Relaxed structures from a DFT study of Cu at the Σ3 (111)[1-10] symmetric tilt grain boundary in fcc Al

They can include metastable forms and reference structures, such as a clean host or a free molecule. Learned potentials proposed many of the starting structures, and made any amorphous part.

A slab (Al143Cu), relaxed in r2SCAN with the first 12 atoms held:
144
Lattice="8.4739 4.8924 0 -8.4739 4.8924 0 0 0 38.86" pbc="T T F"
Al -2.118 1.223 20.611
Al 0.707 1.223 20.611
Al -6.355 3.669 20.611
Al -3.53 3.669 20.611
Al -0.706 3.669 20.611
Al 2.119 3.669 20.611
Al 4.944 3.669 20.611
Al -4.943 6.115 20.611
Al -2.118 6.115 20.611
Al 0.707 6.115 20.611
Al 3.531 6.115 20.611
Al -0.706 8.561 20.611
Al -2.116 1.224 6.687
Al 0.708 1.224 6.687
Al -6.353 3.67 6.687
Al -3.528 3.67 6.688
Al -0.704 3.67 6.687
Al 2.121 3.67 6.688
Al 4.945 3.671 6.691
Al -4.941 6.116 6.691
Al -2.116 6.116 6.691
Al 0.709 6.116 6.687
Al 3.533 6.116 6.687
Al -0.703 8.563 6.689
Al -3.529 2.039 9.025
Al -0.704 2.039 9.024
Al 2.12 2.039 9.026
Al -7.765 4.485 9.025
Al -4.941 4.485 9.026
Al -2.116 4.485 9.025
Al 0.708 4.485 9.025
Al 3.533 4.486 9.025
Al 6.358 4.486 9.025
Al -3.528 6.932 9.027
Al -0.703 6.932 9.025
Al 2.12 6.932 9.024
Al -2.121 2.852 11.338
Al 0.704 2.852 11.338
Al 3.528 2.852 11.338
Al -6.358 5.298 11.338
Al -3.533 5.298 11.338
Al -0.709 5.298 11.337
Al 2.116 5.298 11.338
Al 4.941 5.298 11.337
Al 7.766 5.298 11.338
Al -2.12 7.745 11.338
Al 0.704 7.745 11.338
Al 3.528 7.744 11.338
Al 0.706 1.222 13.663
Al -6.356 3.669 13.663
Al -3.532 3.668 13.662
Al -0.707 3.668 13.662
Al 2.118 3.668 13.662
Al 4.942 3.669 13.663
Al -4.944 6.114 13.662
Al -2.119 6.114 13.663
Al 0.705 6.115 13.662
Al 3.53 6.114 13.662
Al 6.355 6.114 13.662
Al -0.706 8.561 13.663
Al -3.527 2.04 15.981
Al -0.702 2.04 15.98
Al 2.122 2.04 15.982
Al -7.764 4.486 15.981
Al -4.94 4.486 15.982
Al -2.115 4.486 15.982
Al 0.71 4.486 15.981
Al 3.534 4.486 15.982
Al 6.359 4.486 15.981
Al -3.527 6.932 15.982
Al -0.702 6.932 15.981
Al 2.122 6.933 15.98
Al -2.121 2.851 18.286
Al 0.703 2.851 18.286
Al 3.527 2.851 18.287
Al -6.359 5.297 18.285
Al -3.535 5.297 18.287
Al -0.709 5.298 18.286
Al 2.115 5.298 18.286
Al 4.941 5.298 18.286
Al 7.765 5.298 18.286
Al -2.121 7.744 18.286
Al 0.703 7.744 18.286
Al 3.528 7.744 18.286
Al -0.7 0.41 22.939
Al -4.939 2.856 22.939
Al -2.115 2.855 22.939
Al 0.71 2.856 22.939
Al 3.535 2.856 22.942
Al -6.35 5.303 22.94
Al -3.527 5.302 22.942
Al -0.702 5.303 22.939
Al 2.122 5.302 22.94
Al 4.948 5.301 22.939
Al -2.112 7.749 22.941
Al 0.712 7.749 22.939
Al -3.528 2.04 25.249
Al -0.703 2.039 25.246
Al -7.766 4.485 25.246
Al -2.114 4.484 25.249
Al 0.71 4.485 25.249
Al 3.533 4.487 25.249
Al 6.358 4.486 25.25
Al -0.703 6.931 25.25
Al 2.121 6.932 25.246
Al 2.12 2.039 25.251
Al -4.941 4.484 25.251
Al -3.529 6.931 25.252
Al -2.113 1.228 27.573
Al 0.705 1.223 27.574
Al -3.528 3.672 27.571
Al -0.7 3.667 27.575
Al 2.123 3.669 27.571
Al 4.947 3.673 27.57
Al -4.944 6.114 27.568
Al -2.113 6.116 27.57
Al 0.714 6.116 27.573
Al 3.532 6.121 27.575
Al -0.703 8.563 27.569
Al 2.118 8.559 27.574
Al 0.721 2.843 29.894
Al 3.541 2.848 29.865
Al -4.945 2.871 29.894
Al -2.114 2.872 29.895
Al -6.375 5.288 29.869
Al -3.53 5.311 29.865
Al -0.684 5.289 29.871
Al 2.137 5.294 29.895
Al 4.945 5.324 29.871
Al 7.752 5.293 29.893
Al -2.126 7.741 29.866
Al 0.693 7.735 29.893
Cu -3.53 6.931 31.906
Al -3.529 2.039 32.221
Al -0.705 2.039 32.231
Al 2.176 2.034 32.198
Al 3.564 4.437 32.2
Al 6.325 4.437 32.198
Al -7.767 4.484 32.22
Al -4.918 4.535 32.198
Al -2.142 4.536 32.2
Al 0.708 4.485 32.221
Al -0.762 6.927 32.198
Al 2.12 6.93 32.231

A slab (Al143Cu), relaxed in r2SCAN with the first 12 atoms held:
144
Lattice="8.4739 4.8924 0 -8.4739 4.8924 0 0 0 38.86" pbc="T T F"
Al -2.118 1.223 20.611
Al 0.707 1.223 20.611
Al -6.355 3.669 20.611
Al -3.53 3.669 20.611
Al -0.706 3.669 20.611
Al 2.119 3.669 20.611
Al 4.944 3.669 20.611
Al -4.943 6.115 20.611
Al -2.118 6.115 20.611
Al 0.707 6.115 20.611
Al 3.531 6.115 20.611
Al -0.706 8.561 20.611
Al -2.116 1.224 6.677
Al 0.766 1.22 6.709
Al 2.154 3.623 6.707
Al 4.914 3.622 6.709
Al -6.328 3.721 6.71
Al -3.552 3.722 6.708
Al -0.704 3.671 6.686
Al -2.173 6.112 6.709
Al 0.709 6.116 6.677
Al 3.535 6.114 6.686
Al -0.702 8.563 6.687
Cu -4.94 6.116 7.01
Al -0.689 2.029 9.014
Al 2.13 2.035 9.044
Al -3.524 2.057 9.013
Al -4.94 4.494 9.044
Al -2.094 4.475 9.037
Al 0.726 4.479 9.013
Al 3.535 4.509 9.037
Al 6.343 4.479 9.015
Al -3.534 6.928 9.043
Al -0.717 6.922 9.015
Al 2.12 6.949 9.014
Al 0.689 9.366 9.038
Al -4.94 2.856 11.339
Al -2.113 2.851 11.333
Al 0.71 2.854 11.339
Al 3.535 2.857 11.34
Al -6.356 5.299 11.342
Al -3.525 5.3 11.34
Al -0.699 5.301 11.336
Al 2.12 5.305 11.333
Al 4.949 5.304 11.336
Al 7.767 5.3 11.334
Al -2.115 7.747 11.341
Al 0.706 7.744 11.334
Al -2.114 1.225 13.663
Al 0.709 1.224 13.659
Al -6.352 3.67 13.659
Al -3.526 3.67 13.662
Al -0.702 3.671 13.661
Al 2.123 3.672 13.661
Al 4.947 3.671 13.661
Al -4.94 6.117 13.658
Al -2.114 6.117 13.661
Al 0.711 6.117 13.663
Al 3.535 6.117 13.661
Al -0.703 8.563 13.665
Al -3.524 2.041 15.98
Al -0.7 2.041 15.981
Al 2.125 2.041 15.979
Al -7.76 4.488 15.98
Al -4.937 4.488 15.979
Al -2.112 4.489 15.981
Al 0.712 4.488 15.98
Al 3.538 4.487 15.981
Al 6.363 4.488 15.981
Al -3.522 6.935 15.98
Al -0.699 6.935 15.981
Al 2.125 6.934 15.981
Al -2.119 2.852 18.285
Al 0.705 2.853 18.286
Al 3.53 2.852 18.287
Al -6.357 5.298 18.286
Al -3.532 5.299 18.287
Al -0.707 5.299 18.286
Al 2.117 5.299 18.285
Al 4.942 5.299 18.286
Al 7.767 5.298 18.285
Al -2.119 7.745 18.286
Al 0.705 7.745 18.285
Al 3.53 7.745 18.286
Al -0.702 0.41 22.939
Al -4.939 2.856 22.939
Al -2.114 2.856 22.939
Al 0.711 2.855 22.939
Al 3.536 2.856 22.939
Al -6.351 5.302 22.939
Al -3.526 5.303 22.939
Al -0.701 5.302 22.94
Al 2.123 5.302 22.94
Al 4.948 5.303 22.94
Al -2.113 7.749 22.939
Al 0.711 7.748 22.939
Al -3.529 2.039 25.248
Al -0.704 2.038 25.247
Al 2.12 2.039 25.247
Al -7.766 4.485 25.247
Al -4.941 4.485 25.247
Al -2.117 4.485 25.248
Al 0.708 4.485 25.248
Al 3.533 4.485 25.248
Al 6.358 4.485 25.247
Al -3.528 6.932 25.247
Al -0.704 6.931 25.247
Al 2.12 6.931 25.247
Al -2.116 1.224 27.571
Al 0.708 1.224 27.571
Al -6.353 3.67 27.571
Al -3.528 3.67 27.571
Al -0.704 3.67 27.571
Al 2.121 3.67 27.571
Al 4.946 3.67 27.571
Al -4.941 6.116 27.571
Al -2.116 6.116 27.572
Al 0.709 6.117 27.571
Al 3.533 6.116 27.572
Al -0.704 8.562 27.571
Al -0.701 0.409 29.883
Al -4.938 2.856 29.883
Al -2.113 2.856 29.883
Al 0.711 2.856 29.883
Al 3.536 2.857 29.882
Al -6.351 5.302 29.882
Al -3.525 5.302 29.882
Al -0.701 5.303 29.883
Al 2.123 5.303 29.883
Al 4.948 5.302 29.883
Al -2.113 7.749 29.882
Al 0.711 7.748 29.883
Al -3.524 2.042 32.22
Al -0.7 2.041 32.22
Al 2.125 2.042 32.218
Al -7.762 4.487 32.219
Al -4.936 4.487 32.218
Al -2.112 4.487 32.219
Al 0.713 4.488 32.22
Al 3.537 4.488 32.219
Al 6.362 4.488 32.22
Al -3.524 6.934 32.217
Al -0.7 6.934 32.22
Al 2.124 6.934 32.22

A slab (Al144), relaxed in r2SCAN with the first 12 atoms held:
144
Lattice="8.4739 4.8924 0 -8.4739 4.8924 0 0 0 38.86" pbc="T T F"
Al -2.118 1.223 20.611
Al 0.707 1.223 20.611
Al -6.355 3.669 20.611
Al -3.53 3.669 20.611
Al -0.706 3.669 20.611
Al 2.119 3.669 20.611
Al 4.944 3.669 20.611
Al -4.943 6.115 20.611
Al -2.118 6.115 20.611
Al 0.707 6.115 20.611
Al 3.531 6.115 20.611
Al -0.706 8.561 20.611
Al -2.113 1.225 6.69
Al 0.711 1.225 6.69
Al -6.35 3.671 6.69
Al -3.525 3.671 6.69
Al -0.701 3.671 6.69
Al 2.124 3.671 6.69
Al 4.948 3.671 6.69
Al -4.938 6.118 6.69
Al -2.113 6.118 6.69
Al 0.712 6.118 6.69
Al 3.536 6.117 6.69
Al -0.701 8.564 6.69
Al -3.526 2.04 9.027
Al -0.701 2.041 9.027
Al 2.124 2.041 9.027
Al -7.763 4.487 9.027
Al -4.938 4.487 9.027
Al -2.113 4.487 9.027
Al 0.711 4.487 9.027
Al 3.536 4.487 9.027
Al 6.361 4.487 9.027
Al -3.526 6.933 9.027
Al -0.701 6.933 9.027
Al 2.124 6.933 9.027
Al -0.705 0.407 11.339
Al -4.942 2.853 11.339
Al -2.118 2.853 11.339
Al 0.707 2.853 11.339
Al 3.531 2.853 11.339
Al -6.355 5.3 11.339
Al -3.53 5.3 11.339
Al -0.705 5.3 11.339
Al 2.119 5.3 11.339
Al 4.944 5.3 11.339
Al -2.118 7.746 11.339
Al 0.707 7.746 11.339
Al -2.116 1.224 13.663
Al 0.709 1.224 13.663
Al -6.353 3.67 13.663
Al -3.528 3.67 13.663
Al -0.704 3.67 13.663
Al 2.121 3.67 13.663
Al 4.946 3.67 13.663
Al -4.941 6.116 13.663
Al -2.116 6.116 13.663
Al 0.709 6.116 13.663
Al 3.533 6.116 13.663
Al -0.704 8.562 13.663
Al -3.525 2.041 15.982
Al -0.7 2.041 15.982
Al 2.124 2.041 15.982
Al -7.762 4.487 15.982
Al -4.937 4.487 15.982
Al -2.113 4.487 15.982
Al 0.712 4.487 15.982
Al 3.537 4.487 15.982
Al 6.361 4.487 15.982
Al -3.525 6.934 15.982
Al -0.7 6.934 15.982
Al 2.124 6.934 15.982
Al -2.121 2.852 18.287
Al 0.704 2.852 18.287
Al 3.529 2.852 18.287
Al -6.358 5.298 18.287
Al -3.533 5.298 18.287
Al -0.708 5.298 18.287
Al 2.116 5.298 18.287
Al 4.941 5.298 18.287
Al 7.766 5.298 18.287
Al -2.121 7.744 18.287
Al 0.704 7.744 18.287
Al 3.529 7.744 18.287
Al -0.701 0.41 22.939
Al -4.938 2.856 22.94
Al -2.114 2.856 22.94
Al 0.711 2.856 22.94
Al 3.536 2.856 22.94
Al -6.351 5.302 22.94
Al -3.526 5.302 22.94
Al -0.701 5.302 22.94
Al 2.123 5.302 22.94
Al 4.948 5.302 22.94
Al -2.114 7.748 22.94
Al 0.711 7.748 22.94
Al -3.529 2.039 25.248
Al -0.704 2.039 25.248
Al 2.12 2.039 25.248
Al -7.766 4.486 25.248
Al -4.941 4.485 25.248
Al -2.117 4.486 25.248
Al 0.708 4.486 25.248
Al 3.533 4.486 25.248
Al 6.357 4.485 25.248
Al -3.529 6.932 25.248
Al -0.704 6.932 25.248
Al 2.12 6.932 25.248
Al -2.116 1.224 27.572
Al 0.709 1.224 27.572
Al -6.353 3.67 27.571
Al -3.528 3.67 27.572
Al -0.704 3.671 27.571
Al 2.121 3.671 27.572
Al 4.946 3.671 27.571
Al -4.941 6.117 27.572
Al -2.116 6.117 27.571
Al 0.709 6.117 27.572
Al 3.533 6.117 27.572
Al -0.704 8.563 27.572
Al -0.701 0.411 29.883
Al -4.938 2.857 29.882
Al -2.114 2.857 29.882
Al 0.711 2.857 29.883
Al 3.536 2.856 29.882
Al -6.35 5.303 29.882
Al -3.526 5.303 29.882
Al -0.702 5.303 29.882
Al 2.123 5.303 29.883
Al 4.948 5.303 29.883
Al -2.114 7.749 29.882
Al 0.711 7.749 29.882
Al -3.524 2.042 32.219
Al -0.7 2.042 32.219
Al 2.125 2.042 32.219
Al -7.761 4.489 32.219
Al -4.936 4.489 32.219
Al -2.112 4.489 32.218
Al 0.713 4.489 32.219
Al 3.537 4.489 32.219
Al 6.362 4.488 32.219
Al -3.524 6.935 32.218
Al -0.7 6.935 32.219
Al 2.125 6.935 32.219
